Relaxed point defects in ZnGaPS (R3m)

Each is one defect in a periodic cell, named by the atoms that it adds and removes. Nearby atoms may have rearranged, and its site needn't be the most stable one. Unless it was free, the lattice is the bulk crystal's, which may come from another functional.

Zn in place of one S atom (Ga12P12S11Zn13, charge +2), relaxed in r2SCAN:
48
Lattice="-7.6676 2.2134 -6.2789 -1.9169 -7.747 -6.2789 -9.5844 1.1067 6.2789" pbc="T T T"
P -9.579 -5.53 -10.193
Ga -9.615 -3.31 -9.475
S -3.852 -6.626 -7.145
S -13.398 -3.308 -7.133
S -9.573 -3.324 -7.132
S -5.762 -3.325 -7.129
S -7.66 -0.028 -7.14
Zn -11.465 -4.435 -6.3
Zn -7.67 -4.436 -6.3
Zn -3.86 -4.422 -6.271
Zn -13.398 -1.097 -6.275
Zn -9.606 -1.133 -6.288
Zn -5.75 -1.13 -6.269
Zn -14.983 -4.64 -6.166
Zn -8.013 2.012 -6.169
P -13.418 -1.108 -3.951
P -9.583 -1.1 -3.953
P -11.495 2.21 -3.951
P -15.349 -4.425 -3.915
P -11.514 -4.408 -3.938
P -7.652 -4.42 -3.933
P -3.843 -4.422 -3.948
P -17.257 -1.123 -3.915
P -5.752 -1.118 -3.946
Ga -9.582 -5.531 -3.392
Ga -13.406 -5.558 -3.208
Ga -5.738 -5.55 -3.214
Ga -15.314 -2.202 -3.189
Ga -11.492 -2.188 -3.215
Ga -7.677 -2.197 -3.213
Ga -3.843 -2.22 -3.194
Ga -13.394 1.102 -3.218
Ga -9.598 1.099 -3.183
Ga -5.756 1.076 -3.199
S -11.532 -2.21 -0.868
S -7.645 -2.202 -0.853
S -3.824 -2.216 -0.855
S -13.423 1.075 -0.872
S -5.733 1.11 -0.855
S -9.579 1.104 -0.835
Zn -9.599 -5.534 -0.696
Zn -11.499 -0.004 -0.006
Zn -7.642 0.035 -0.019
Zn -3.858 -0.02 -0.006
Zn -9.59 -2.911 0.114
P -11.513 -0.011 2.325
P -7.662 -0.018 2.342
Ga -9.599 -1.088 3.077
